Relaxed structures from a DFT study of interstitial F at the (103)[010] symmetric tilt grain boundary in C11b MoSi2

They can include metastable forms and reference structures, such as a clean host or a free molecule. Learned potentials proposed many of the starting structures, and made any amorphous part.

A periodic cell (FMo60Si120), relaxed in r2SCAN with the first 15 atoms held:
181
Lattice="8.0044 6.1925 0 -8.0044 6.1925 0 0 0 24.2458" pbc="T T T"
Si -2.401 2.335 0
Si 0.8 2.334 0
Mo -4.002 4.344 0
Mo -0.8 4.344 0
Mo 2.401 4.343 0
Mo 5.603 4.344 0
Si -5.603 6.363 0
Si -2.401 6.364 0
Si 0.8 6.364 0
Si 4.002 6.364 0
Si 7.204 6.364 0
Si -4.002 8.527 0
Si -0.8 8.527 0
Si 2.401 8.527 0
Mo 0.8 10.536 0
Mo -0.766 1.859 2.018
Si -2.383 3.913 2.015
Si 0.816 3.917 2.012
Si 4.021 3.917 2.015
Si -7.184 5.998 2.011
Si -3.981 5.992 2.014
Si -0.782 5.992 2.015
Si 2.422 5.998 2.011
Si 5.623 5.999 2.014
Mo -5.567 8.054 2.015
Mo -2.366 8.053 2.018
Mo 0.834 8.054 2.015
Mo 4.038 8.052 2.018
Si -0.783 10.109 2.015
Si 2.422 10.109 2.012
Si 0.82 1.438 4.02
Si 2.41 3.529 4.033
Mo -5.588 5.58 4.023
Mo -2.379 5.577 4.028
Mo 0.829 5.58 4.024
Mo 4.024 5.579 4.036
Si -3.989 7.626 4.013
Si -0.771 7.626 4.013
Si 2.424 7.63 4.02
Si 5.625 7.634 4.028
Si -2.379 9.713 4.038
Si 0.837 9.721 4.032
Mo -0.778 11.771 4.036
Si -3.983 3.522 4.051
Si -0.774 3.522 4.051
Mo 4.007 3.099 6.046
Si -3.993 5.147 6.046
Si -0.763 5.148 6.047
Si 2.422 5.155 6.025
Si 5.627 5.195 6.012
Si -2.379 7.197 6.004
Mo -0.76 9.291 6.046
Si 0.828 11.349 6.023
Si -0.773 1.06 6.073
Mo -2.379 3.095 6.055
Mo 0.834 3.093 6.051
Si -5.6 7.223 6.059
Si 0.846 7.223 6.061
Si 4.022 7.252 6.074
Mo 2.413 9.285 6.051
Si -2.373 9.427 7.883
Mo -4.141 6.753 8.043
Mo -0.619 6.757 8.047
Mo 0.821 0.643 8.094
Si -0.783 2.68 8.069
Si 2.435 2.685 8.076
Si -5.58 4.731 8.089
Si 0.823 4.734 8.089
Si -2.378 4.815 8.082
Si 3.901 4.822 8.117
Mo 2.429 6.831 8.094
Mo 5.627 6.81 8.088
Si 0.815 8.877 8.075
Si 4.032 8.872 8.068
Si -0.647 11.017 8.118
F -2.385 7.826 8.479
Si -2.379 2.284 10.111
Si 0.821 2.286 10.12
Mo -3.969 4.322 10.109
Mo -0.755 4.322 10.107
Mo 2.422 4.361 10.127
Si -5.595 6.392 10.126
Si 0.836 6.393 10.127
Si 4.028 6.41 10.126
Si 7.224 6.411 10.125
Si 2.422 8.477 10.117
Mo -2.347 10.55 10.101
Mo 0.869 10.553 10.116
Si -4.1 8.488 10.201
Si -0.669 8.502 10.192
Si -2.376 6.222 10.348
Mo -0.803 1.861 12.143
Si -2.398 3.871 12.142
Si -7.209 6.031 12.144
Si 2.407 6.031 12.15
Mo -2.403 8.035 12.125
Mo 4.007 8.052 12.143
Si 2.421 10.062 12.149
Mo 2.388 1.86 12.164
Si 0.78 3.872 12.154
Si 4.016 3.881 12.154
Si -4.037 6.018 12.181
Si -0.759 6.015 12.185
Si 5.606 6.033 12.154
Mo 0.814 8.053 12.164
Si -0.821 10.073 12.156
Si -2.421 2.284 14.165
Si 0.774 2.291 14.173
Mo -4.04 4.343 14.172
Mo -0.835 4.343 14.174
Mo 2.368 4.34 14.171
Mo 5.561 4.333 14.171
Si -5.639 6.399 14.182
Si -2.422 6.396 14.178
Si 0.795 6.401 14.186
Si 3.981 6.397 14.168
Si 7.182 6.398 14.167
Si -4.027 8.478 14.174
Si -0.821 8.478 14.171
Si 2.389 8.484 14.172
Mo 0.754 10.534 14.162
Mo 0.776 0.62 16.183
Si -0.825 2.677 16.201
Si 2.379 2.678 16.199
Si -5.626 4.761 16.177
Si -2.424 4.763 16.18
Si 0.78 4.761 16.178
Si 3.978 4.763 16.177
Mo -4.025 6.812 16.182
Mo -0.824 6.813 16.183
Mo 2.381 6.815 16.184
Mo 5.58 6.812 16.18
Si -2.425 8.87 16.2
Si 0.776 8.871 16.198
Si 3.981 8.87 16.201
Si -0.822 10.955 16.176
Si -0.824 1.048 18.189
Mo -2.423 3.102 18.2
Mo 0.779 3.102 18.201
Mo 3.98 3.102 18.2
Si -4.026 5.157 18.217
Si -0.823 5.157 18.217
Si 2.379 5.158 18.217
Si 5.58 5.157 18.216
Si -5.627 7.241 18.188
Si -2.425 7.24 18.188
Si 0.778 7.242 18.188
Si 3.98 7.241 18.189
Mo -0.822 9.295 18.2
Mo 2.379 9.295 18.2
Si 0.777 11.35 18.216
Si 0.779 1.442 20.227
Si -4.025 3.527 20.204
Si -0.823 3.527 20.204
Si 2.379 3.527 20.204
Mo -5.625 5.585 20.217
Mo -2.423 5.584 20.218
Mo 0.779 5.585 20.217
Mo 3.981 5.584 20.218
Mo 7.182 5.584 20.218
Si -4.024 7.634 20.227
Si -0.822 7.634 20.227
Si 2.38 7.635 20.227
Si 5.582 7.634 20.228
Si -2.424 9.72 20.203
Si 0.778 9.72 20.204
Mo -0.836 1.864 22.23
Mo 2.366 1.864 22.23
Si -2.42 3.919 22.231
Si 0.782 3.92 22.231
Si 3.984 3.919 22.231
Si -7.224 6 22.233
Si -4.022 6 22.233
Si -0.82 6 22.233
Si 2.381 6 22.233
Si 5.584 6 22.233
Mo -2.437 8.056 22.231
Mo 0.766 8.057 22.229
Mo 3.967 8.056 22.23
Si -0.818 10.111 22.231
Si 2.383 10.112 22.231

A slab (FMo60Si120), relaxed in r2SCAN with the first 15 atoms held:
181
Lattice="8.0044 6.1925 0 -8.0044 6.1925 0 0 0 35.27" pbc="T T F"
Si -2.403 2.334 18.648
Si 0.799 2.334 18.648
Mo -4.004 4.343 18.646
Mo -0.802 4.343 18.646
Mo 2.4 4.343 18.646
Mo 5.601 4.343 18.646
Si -5.604 6.364 18.648
Si -2.403 6.364 18.648
Si 0.799 6.364 18.648
Si 4 6.364 18.648
Si 7.202 6.364 18.648
Si -4.004 8.526 18.648
Si -0.802 8.526 18.648
Si 2.4 8.526 18.648
Mo 0.799 10.535 18.646
Si -2.4 3.866 6.496
Si 0.802 3.866 6.496
Si 4.004 3.866 6.496
Si -0.799 10.059 6.496
Si 2.403 10.059 6.496
Mo -0.796 1.834 6.613
Si -7.203 6.068 6.578
Si -4.001 6.068 6.578
Si -0.8 6.068 6.578
Si 2.402 6.068 6.578
Si 5.604 6.068 6.578
Mo -5.598 8.026 6.613
Mo -2.397 8.026 6.613
Mo 0.805 8.027 6.613
Mo 4.007 8.027 6.613
Si -2.399 2.27 8.514
Si 0.802 2.27 8.514
Mo -4.002 4.355 8.529
Mo -0.801 4.355 8.529
Mo 2.401 4.355 8.529
Mo 5.603 4.355 8.529
Si -5.602 6.412 8.54
Si -2.4 6.412 8.54
Si 0.802 6.412 8.54
Si 4.003 6.412 8.54
Si 7.205 6.412 8.54
Si -4 8.463 8.514
Si -0.798 8.463 8.514
Si 2.403 8.463 8.514
Mo 0.8 10.547 8.529
Si -5.602 4.767 10.54
Si -2.401 4.767 10.54
Si 0.801 4.767 10.54
Si 4.003 4.767 10.54
Si -0.8 10.96 10.54
Mo 0.801 0.631 10.582
Si -0.8 2.688 10.563
Si 2.402 2.688 10.563
Mo -4.002 6.823 10.582
Mo -0.8 6.823 10.582
Mo 2.402 6.823 10.582
Mo 5.604 6.823 10.582
Si -2.401 8.881 10.563
Si 0.801 8.881 10.563
Si 4.003 8.881 10.563
Si -0.8 1.047 12.569
Mo -2.401 3.104 12.587
Mo 0.801 3.104 12.587
Mo 4.003 3.104 12.588
Si -4.002 5.16 12.593
Si -0.8 5.16 12.593
Si 2.402 5.16 12.593
Si 5.604 5.16 12.593
Si -5.602 7.239 12.569
Si -2.4 7.24 12.569
Si 0.801 7.24 12.569
Si 4.003 7.239 12.569
Mo -0.8 9.296 12.587
Mo 2.402 9.296 12.588
Si 0.801 11.352 12.593
Si 0.801 1.442 14.615
Si -4.002 3.527 14.589
Si -0.8 3.527 14.589
Si 2.402 3.527 14.589
Mo -5.603 5.583 14.613
Mo -2.401 5.583 14.613
Mo 0.801 5.583 14.613
Mo 4.003 5.583 14.613
Mo 7.204 5.583 14.613
Si -4.002 7.634 14.615
Si -0.8 7.634 14.615
Si 2.401 7.634 14.615
Si 5.603 7.634 14.615
Si -2.401 9.719 14.589
Si 0.801 9.719 14.589
Mo -0.799 1.863 16.629
Mo 2.403 1.863 16.63
Si -2.401 3.918 16.625
Si 0.8 3.918 16.625
Si 4.002 3.918 16.625
Si -7.204 5.997 16.627
Si -4.002 5.997 16.627
Si -0.8 5.997 16.627
Si 2.401 5.997 16.627
Si 5.603 5.997 16.627
Mo -2.4 8.055 16.63
Mo 0.802 8.055 16.629
Mo 4.004 8.055 16.63
Si -0.8 10.111 16.625
Si 2.401 10.111 16.625
Mo -0.805 1.862 20.663
Mo 2.397 1.863 20.663
Si -2.405 3.92 20.667
Si 0.797 3.92 20.667
Si 3.999 3.92 20.668
Si -7.208 5.999 20.669
Si -4.007 5.998 20.668
Si -0.804 5.997 20.666
Si 2.4 5.998 20.668
Si 5.6 5.998 20.669
Mo -2.407 8.056 20.663
Mo 0.796 8.056 20.663
Mo 3.997 8.055 20.663
Si -0.804 10.113 20.668
Si 2.397 10.113 20.668
Si 0.795 1.442 22.684
Si -4.005 3.524 22.702
Si -0.804 3.524 22.704
Si 2.397 3.524 22.702
Mo -5.611 5.585 22.688
Mo -2.406 5.583 22.681
Mo 0.798 5.583 22.681
Mo 4.003 5.585 22.688
Mo 7.201 5.586 22.69
Si -4.007 7.634 22.681
Si -0.804 7.633 22.679
Si 2.399 7.634 22.681
Si 5.602 7.635 22.684
Si -2.403 9.718 22.702
Si 0.796 9.718 22.702
Mo -2.407 3.105 24.693
Mo 0.799 3.106 24.693
Mo 3.999 3.112 24.687
Si -4.007 5.171 24.7
Si -0.804 5.167 24.7
Si 2.399 5.171 24.7
Si 5.603 5.168 24.709
Si -5.611 7.247 24.738
Si -2.404 7.247 24.724
Si 0.797 7.248 24.724
Si 4.004 7.247 24.739
Mo -0.804 9.302 24.687
Mo 2.398 9.304 24.687
Si 0.795 11.36 24.709
Si -0.803 1.052 24.756
Si -0.804 2.702 26.734
Si 2.419 2.713 26.715
Si -5.613 4.762 26.744
Si -2.404 4.756 26.748
Si 0.798 4.757 26.748
Si 4.007 4.762 26.744
Mo -4.016 6.835 26.729
Mo -0.804 6.832 26.73
Mo 2.407 6.834 26.729
Si -2.416 8.872 26.736
Si 0.809 8.872 26.736
Si 3.979 8.904 26.717
Si -0.803 10.902 26.746
Mo 0.785 0.647 26.801
Mo 5.612 6.838 26.802
Mo -4.029 4.34 28.649
Mo -0.802 4.319 28.639
Mo 2.424 4.343 28.65
Mo -2.442 10.468 28.648
Mo 0.838 10.47 28.649
Si -2.449 2.448 28.657
Si 0.844 2.449 28.656
Si -4.077 8.498 28.734
Si -0.804 8.543 28.679
Si 2.466 8.499 28.734
Si 7.203 6.183 28.796
Si -2.412 6.344 28.759
Si 0.805 6.347 28.76
Si -5.58 6.372 28.799
Si 3.974 6.372 28.797
F -0.805 0.711 30.266

A slab (FMo60Si120), relaxed in r2SCAN with the first 15 atoms held:
181
Lattice="8.0044 6.1925 0 -8.0044 6.1925 0 0 0 35.27" pbc="T T F"
Si -2.403 2.334 18.648
Si 0.799 2.334 18.648
Mo -4.004 4.343 18.646
Mo -0.802 4.343 18.646
Mo 2.4 4.343 18.646
Mo 5.601 4.343 18.646
Si -5.604 6.364 18.648
Si -2.403 6.364 18.648
Si 0.799 6.364 18.648
Si 4 6.364 18.648
Si 7.202 6.364 18.648
Si -4.004 8.526 18.648
Si -0.802 8.526 18.648
Si 2.4 8.526 18.648
Mo 0.799 10.535 18.646
Si -2.4 3.868 6.497
Si 0.802 3.868 6.497
Si 4.003 3.868 6.497
Si -0.799 10.06 6.496
Si 2.403 10.06 6.497
Mo -0.796 1.835 6.613
Si -7.204 6.069 6.578
Si -4.002 6.069 6.578
Si -0.8 6.069 6.578
Si 2.402 6.069 6.578
Si 5.604 6.069 6.578
Mo -5.599 8.028 6.613
Mo -2.397 8.028 6.613
Mo 0.805 8.028 6.613
Mo 4.007 8.028 6.613
Si -2.4 2.272 8.514
Si 0.802 2.272 8.514
Mo -4.003 4.356 8.529
Mo -0.801 4.356 8.529
Mo 2.401 4.356 8.529
Mo 5.603 4.356 8.529
Si -5.602 6.414 8.54
Si -2.4 6.414 8.541
Si 0.801 6.413 8.541
Si 4.003 6.414 8.541
Si 7.205 6.414 8.54
Si -4 8.464 8.514
Si -0.799 8.464 8.514
Si 2.403 8.464 8.514
Mo 0.8 10.549 8.529
Si -5.603 4.768 10.541
Si -2.401 4.768 10.541
Si 0.801 4.768 10.541
Si 4.003 4.769 10.541
Si -0.8 10.961 10.541
Mo 0.801 0.632 10.582
Si -0.8 2.689 10.564
Si 2.402 2.689 10.564
Mo -4.002 6.824 10.582
Mo -0.8 6.824 10.582
Mo 2.402 6.824 10.582
Mo 5.603 6.824 10.582
Si -2.401 8.882 10.564
Si 0.801 8.882 10.564
Si 4.003 8.882 10.564
Si -0.8 1.048 12.569
Mo -2.401 3.105 12.587
Mo 0.801 3.105 12.587
Mo 4.002 3.105 12.587
Si -4.002 5.161 12.593
Si -0.8 5.161 12.593
Si 2.401 5.161 12.593
Si 5.603 5.161 12.593
Si -5.603 7.241 12.569
Si -2.401 7.241 12.569
Si 0.801 7.241 12.569
Si 4.003 7.24 12.569
Mo -0.8 9.297 12.587
Mo 2.402 9.297 12.587
Si 0.801 11.354 12.593
Si 0.8 1.443 14.616
Si -4.002 3.528 14.59
Si -0.8 3.528 14.59
Si 2.402 3.528 14.59
Mo -5.603 5.584 14.612
Mo -2.401 5.584 14.612
Mo 0.801 5.584 14.612
Mo 4.002 5.584 14.612
Mo 7.204 5.584 14.612
Si -4.002 7.635 14.616
Si -0.8 7.635 14.616
Si 2.401 7.635 14.616
Si 5.603 7.635 14.616
Si -2.401 9.72 14.59
Si 0.801 9.72 14.59
Mo -0.799 1.863 16.629
Mo 2.402 1.863 16.629
Si -2.402 3.919 16.627
Si 0.8 3.919 16.626
Si 4.002 3.919 16.626
Si -7.204 5.997 16.628
Si -4.002 5.997 16.628
Si -0.801 5.997 16.628
Si 2.401 5.997 16.628
Si 5.603 5.997 16.628
Mo -2.4 8.056 16.629
Mo 0.802 8.056 16.629
Mo 4.003 8.056 16.629
Si -0.801 10.112 16.627
Si 2.401 10.112 16.627
Mo -0.804 1.862 20.661
Mo 2.396 1.863 20.661
Si -2.404 3.92 20.669
Si 0.797 3.92 20.669
Si 3.998 3.92 20.669
Si -7.207 5.998 20.67
Si -4.006 5.997 20.67
Si -0.804 5.997 20.668
Si 2.398 5.997 20.668
Si 5.601 5.997 20.67
Mo -2.406 8.056 20.66
Mo 0.796 8.055 20.661
Mo 3.998 8.056 20.66
Si -0.803 10.113 20.67
Si 2.398 10.113 20.67
Si 0.797 1.443 22.686
Si -4.005 3.526 22.705
Si -0.802 3.524 22.707
Si 2.396 3.524 22.707
Mo -5.61 5.585 22.686
Mo -2.404 5.585 22.678
Mo 0.797 5.584 22.682
Mo 3.998 5.585 22.678
Mo 7.204 5.585 22.686
Si -4.008 7.634 22.684
Si -0.803 7.637 22.68
Si 2.397 7.637 22.68
Si 5.603 7.634 22.684
Si -2.406 9.718 22.705
Si 0.797 9.719 22.708
Si -0.797 1.056 24.744
Mo -2.402 3.112 24.688
Mo 0.797 3.105 24.701
Mo 3.996 3.112 24.688
Si -4.004 5.169 24.703
Si -0.802 5.169 24.703
Si 2.396 5.169 24.703
Si 5.598 5.169 24.703
Si -5.613 7.249 24.743
Si -2.401 7.251 24.721
Si 0.797 7.25 24.728
Si 3.995 7.252 24.721
Mo -0.804 9.306 24.692
Mo 2.398 9.307 24.692
Si 0.797 11.366 24.718
Si -2.403 4.751 26.745
Si 3.999 4.75 26.745
Mo -3.993 6.829 26.707
Mo -0.803 6.842 26.732
Mo 2.396 6.842 26.732
Mo 5.586 6.829 26.708
Si -2.427 8.883 26.74
Si 0.798 8.897 26.733
Si 4.022 8.883 26.74
Mo 0.796 0.65 26.812
Si -0.8 2.699 26.755
Si 2.395 2.699 26.756
Si -5.604 4.75 26.762
Si 0.798 4.752 26.758
Si -0.805 10.941 26.763
Mo 2.428 4.35 28.645
Mo -0.828 4.351 28.645
Si -2.328 2.308 28.745
Mo -3.981 4.305 28.665
Si -4.08 8.499 28.746
Si -0.804 8.553 28.68
Si 2.4 8.553 28.679
Mo -2.425 10.497 28.665
Mo 0.8 10.501 28.664
Si -5.494 6.336 28.754
Si 0.799 6.348 28.756
Si 7.091 6.335 28.753
Si -2.429 6.378 28.767
Si 4.022 6.378 28.766
Si 0.796 2.381 28.906
F 0.801 1.928 30.483

A slab (FMo60Si120), relaxed in r2SCAN with the first 15 atoms held:
181
Lattice="8.0044 6.1925 0 -8.0044 6.1925 0 0 0 35.27" pbc="T T F"
Si -2.403 2.334 18.648
Si 0.799 2.334 18.648
Mo -4.004 4.343 18.646
Mo -0.802 4.343 18.646
Mo 2.4 4.343 18.646
Mo 5.601 4.343 18.646
Si -5.604 6.364 18.648
Si -2.403 6.364 18.648
Si 0.799 6.364 18.648
Si 4 6.364 18.648
Si 7.202 6.364 18.648
Si -4.004 8.526 18.648
Si -0.802 8.526 18.648
Si 2.4 8.526 18.648
Mo 0.799 10.535 18.646
Si -2.4 3.867 6.496
Si 0.803 3.867 6.496
Si 4.004 3.867 6.496
Si -0.798 10.059 6.496
Si 2.403 10.059 6.496
Mo -0.795 1.834 6.613
Si -7.203 6.068 6.578
Si -4.001 6.068 6.578
Si -0.799 6.068 6.578
Si 2.402 6.068 6.578
Si 5.604 6.068 6.579
Mo -5.598 8.027 6.613
Mo -2.396 8.027 6.613
Mo 0.806 8.027 6.613
Mo 4.007 8.027 6.613
Si -2.399 2.271 8.514
Si 0.803 2.271 8.514
Mo -4.002 4.355 8.529
Mo -0.8 4.355 8.529
Mo 2.401 4.355 8.529
Mo 5.603 4.355 8.529
Si -5.602 6.412 8.54
Si -2.4 6.413 8.54
Si 0.802 6.412 8.54
Si 4.004 6.412 8.54
Si 7.206 6.413 8.541
Si -4 8.463 8.514
Si -0.798 8.463 8.514
Si 2.404 8.463 8.514
Mo 0.801 10.548 8.529
Si -5.602 4.768 10.541
Si -2.4 4.768 10.541
Si 0.802 4.768 10.541
Si 4.003 4.768 10.541
Si -0.799 10.96 10.541
Mo 0.801 0.631 10.582
Si -0.8 2.689 10.563
Si 2.402 2.688 10.563
Mo -4.001 6.823 10.582
Mo -0.799 6.823 10.582
Mo 2.402 6.823 10.582
Mo 5.604 6.823 10.582
Si -2.4 8.881 10.563
Si 0.801 8.881 10.563
Si 4.003 8.881 10.563
Si -0.799 1.047 12.569
Mo -2.4 3.104 12.588
Mo 0.801 3.104 12.587
Mo 4.003 3.104 12.587
Si -4.001 5.16 12.593
Si -0.8 5.16 12.593
Si 2.402 5.16 12.593
Si 5.604 5.16 12.593
Si -5.602 7.24 12.569
Si -2.4 7.24 12.569
Si 0.802 7.24 12.569
Si 4.003 7.24 12.569
Mo -0.8 9.296 12.587
Mo 2.402 9.296 12.587
Si 0.801 11.353 12.593
Si 0.801 1.442 14.616
Si -4.001 3.527 14.589
Si -0.8 3.527 14.589
Si 2.402 3.527 14.589
Mo -5.602 5.584 14.612
Mo -2.401 5.584 14.612
Mo 0.801 5.584 14.613
Mo 4.003 5.584 14.612
Mo 7.205 5.584 14.613
Si -4.002 7.635 14.616
Si -0.8 7.634 14.616
Si 2.402 7.634 14.616
Si 5.604 7.634 14.616
Si -2.4 9.72 14.589
Si 0.801 9.72 14.589
Mo -0.799 1.863 16.63
Mo 2.403 1.863 16.629
Si -2.401 3.919 16.626
Si 0.801 3.919 16.626
Si 4.003 3.919 16.626
Si -7.203 5.997 16.628
Si -4.002 5.997 16.627
Si -0.8 5.997 16.628
Si 2.402 5.997 16.627
Si 5.604 5.997 16.628
Mo -2.399 8.055 16.63
Mo 0.802 8.055 16.629
Mo 4.004 8.055 16.629
Si -0.8 10.111 16.626
Si 2.402 10.111 16.626
Mo -0.806 1.862 20.662
Mo 2.396 1.863 20.661
Si -2.405 3.92 20.669
Si 0.796 3.92 20.668
Si 3.999 3.92 20.668
Si -7.208 5.998 20.668
Si -4.005 5.998 20.668
Si -0.803 5.997 20.669
Si 2.398 5.998 20.669
Si 5.599 5.997 20.669
Mo -2.406 8.055 20.662
Mo 0.795 8.055 20.662
Mo 3.997 8.055 20.662
Si -0.804 10.112 20.669
Si 2.398 10.113 20.668
Si 0.797 1.444 22.68
Si -4.006 3.524 22.705
Si -0.803 3.524 22.705
Si 2.398 3.526 22.703
Mo -5.607 5.585 22.683
Mo -2.404 5.585 22.682
Mo 0.798 5.584 22.685
Mo 3.998 5.584 22.685
Mo 7.2 5.584 22.683
Si -4.006 7.636 22.681
Si -0.803 7.634 22.682
Si 2.398 7.634 22.683
Si 5.599 7.634 22.682
Si -2.405 9.717 22.705
Si 0.798 9.717 22.705
Si -0.801 1.057 24.727
Mo -2.406 3.108 24.69
Mo 0.8 3.114 24.694
Mo 3.996 3.114 24.694
Si -4.006 5.169 24.703
Si -0.803 5.165 24.706
Si 2.398 5.164 24.708
Si 5.599 5.165 24.706
Si -2.407 7.249 24.726
Si 0.798 7.243 24.735
Si 3.998 7.242 24.736
Si -5.606 7.25 24.727
Mo -0.802 9.301 24.69
Mo 2.398 9.294 24.695
Si 0.798 11.361 24.703
Mo 0.802 0.649 26.728
Si -0.803 2.698 26.731
Si 2.399 2.71 26.746
Mo -4.009 6.841 26.727
Mo -0.805 6.828 26.733
Mo 5.601 6.828 26.735
Si -2.402 8.891 26.732
Si 0.796 8.898 26.728
Si 4.003 8.899 26.727
Si 0.802 4.743 26.777
Si 3.995 4.742 26.78
Si -5.605 4.761 26.758
Si -2.405 4.75 26.752
Mo 2.398 6.814 26.773
Si -0.799 10.942 26.753
Si 0.774 2.321 28.699
Si -2.419 2.351 28.702
Mo -4.002 4.326 28.655
Mo -0.809 4.307 28.659
Si -3.978 8.514 28.698
Si -0.781 8.542 28.705
Si 2.405 8.559 28.682
Mo -2.391 10.499 28.659
Mo 0.802 10.518 28.655
Mo 2.4 4.339 28.825
Si -2.409 6.336 28.781
Si 7.206 6.335 28.782
Si -5.606 6.406 28.79
Si 0.715 6.384 28.766
Si 4.08 6.382 28.767
F 2.407 4.276 30.738

A slab (FMo60Si120), relaxed in r2SCAN with the first 15 atoms held:
181
Lattice="8.0044 6.1925 0 -8.0044 6.1925 0 0 0 35.27" pbc="T T F"
Si -2.403 2.334 18.648
Si 0.799 2.334 18.648
Mo -4.004 4.343 18.646
Mo -0.802 4.343 18.646
Mo 2.4 4.343 18.646
Mo 5.601 4.343 18.646
Si -5.604 6.364 18.648
Si -2.403 6.364 18.648
Si 0.799 6.364 18.648
Si 4 6.364 18.648
Si 7.202 6.364 18.648
Si -4.004 8.526 18.648
Si -0.802 8.526 18.648
Si 2.4 8.526 18.648
Mo 0.799 10.535 18.646
F 2.406 5.639 4.79
Si 2.401 6.094 6.366
Si -2.377 3.898 6.507
Si 0.69 3.855 6.521
Si 4.115 3.855 6.519
Si -0.723 6.021 6.527
Si 5.528 6.02 6.527
Si -0.823 10.091 6.506
Si 2.403 10.06 6.517
Mo -0.82 1.825 6.607
Si -7.205 6.073 6.592
Si -3.999 6.074 6.593
Mo -5.6 8.02 6.609
Mo -2.376 8.017 6.608
Mo 0.777 8.062 6.628
Mo 4.033 8.062 6.628
Si -2.4 2.271 8.527
Si 0.8 2.269 8.51
Mo -4.004 4.362 8.54
Mo 2.401 4.363 8.459
Si -5.602 6.417 8.54
Si -2.378 6.403 8.533
Si 0.804 6.412 8.518
Si 4 6.411 8.517
Si 7.182 6.403 8.533
Si -3.999 8.462 8.51
Si -0.799 8.464 8.527
Si 2.403 8.464 8.515
Mo 0.801 10.555 8.54
Mo -0.813 4.35 8.564
Mo 5.617 4.349 8.564
Si -5.603 4.77 10.544
Si 0.808 4.769 10.529
Si 3.996 4.769 10.529
Mo 0.801 0.635 10.581
Si -0.802 2.689 10.567
Si 2.402 2.693 10.552
Si -2.405 4.772 10.552
Mo -4.002 6.827 10.581
Mo -0.797 6.825 10.585
Mo 2.402 6.818 10.571
Mo 5.601 6.825 10.585
Si -2.399 8.881 10.567
Si 0.803 8.881 10.567
Si 4.001 8.881 10.567
Si -0.796 10.964 10.552
Si -0.801 1.048 12.569
Mo -2.402 3.105 12.593
Mo 0.804 3.105 12.585
Mo 3.999 3.105 12.585
Si -4.003 5.162 12.595
Si -0.797 5.159 12.591
Si 2.402 5.161 12.589
Si 5.601 5.159 12.591
Si -5.603 7.241 12.566
Si -2.4 7.241 12.57
Si 0.803 7.239 12.567
Si 4.001 7.239 12.567
Mo -0.799 9.297 12.593
Mo 2.402 9.296 12.589
Si 0.802 11.355 12.595
Si 0.801 1.443 14.615
Si -4.002 3.527 14.591
Si -0.799 3.527 14.588
Si 2.402 3.527 14.588
Mo -5.603 5.584 14.613
Mo -2.401 5.584 14.613
Mo 0.802 5.584 14.612
Mo 4.001 5.584 14.612
Mo 7.204 5.584 14.613
Si -4.002 7.635 14.615
Si -0.8 7.634 14.616
Si 2.401 7.635 14.616
Si 5.603 7.634 14.616
Si -2.402 9.72 14.588
Si 0.801 9.72 14.591
Mo -0.799 1.863 16.63
Mo 2.403 1.863 16.629
Si -2.401 3.919 16.626
Si 0.801 3.919 16.625
Si 4.002 3.919 16.625
Si -7.204 5.997 16.627
Si -4.002 5.997 16.627
Si -0.8 5.997 16.627
Si 2.401 5.997 16.627
Si 5.603 5.997 16.627
Mo -2.4 8.056 16.63
Mo 0.802 8.055 16.63
Mo 4.003 8.055 16.63
Si -0.801 10.111 16.626
Si 2.401 10.111 16.626
Mo -0.805 1.863 20.661
Mo 2.396 1.863 20.661
Si -2.405 3.92 20.668
Si 0.797 3.92 20.668
Si 3.999 3.92 20.668
Si -7.207 5.998 20.668
Si -4.005 5.998 20.668
Si -0.804 5.998 20.668
Si 2.398 5.998 20.669
Si 5.6 5.998 20.668
Mo -2.406 8.055 20.662
Mo 0.796 8.055 20.662
Mo 3.997 8.055 20.662
Si -0.804 10.113 20.668
Si 2.398 10.113 20.669
Si 0.797 1.443 22.682
Si -4.006 3.525 22.705
Si -0.804 3.525 22.705
Si 2.398 3.525 22.705
Mo -5.607 5.585 22.684
Mo -2.405 5.585 22.684
Mo 0.797 5.585 22.684
Mo 3.999 5.585 22.684
Mo 7.201 5.585 22.684
Si -4.006 7.635 22.682
Si -0.804 7.635 22.682
Si 2.398 7.635 22.682
Si 5.6 7.635 22.682
Si -2.405 9.718 22.705
Si 0.797 9.718 22.705
Si -0.804 1.055 24.732
Mo -2.405 3.111 24.691
Mo 0.797 3.111 24.691
Mo 3.999 3.111 24.691
Si -4.006 5.169 24.706
Si -0.804 5.169 24.706
Si 2.398 5.169 24.706
Si 5.6 5.169 24.706
Si -5.606 7.248 24.732
Si -2.405 7.248 24.732
Si 0.797 7.248 24.732
Si 3.999 7.248 24.732
Mo -0.804 9.303 24.691
Mo 2.398 9.303 24.691
Si 0.797 11.362 24.706
Mo 0.796 0.643 26.742
Si -0.803 2.701 26.732
Si 2.398 2.701 26.732
Mo -4.006 6.835 26.742
Mo -0.805 6.835 26.742
Mo 2.397 6.835 26.742
Mo 5.599 6.835 26.742
Si -2.404 8.893 26.732
Si 0.798 8.893 26.732
Si 3.999 8.893 26.732
Si -5.605 4.751 26.758
Si -2.403 4.751 26.758
Si 0.798 4.751 26.758
Si 4 4.751 26.758
Si -0.803 10.943 26.758
Si -2.405 2.356 28.694
Si 0.797 2.355 28.694
Mo -4.002 4.315 28.659
Mo -0.8 4.315 28.659
Mo 2.402 4.315 28.659
Si -4.005 8.548 28.694
Si -0.804 8.548 28.694
Si 2.398 8.548 28.694
Mo -2.401 10.508 28.659
Mo 0.801 10.508 28.659
Si -5.606 6.347 28.776
Si -2.404 6.347 28.776
Si 0.798 6.347 28.776
Si 4 6.347 28.776
Si 7.202 6.347 28.776
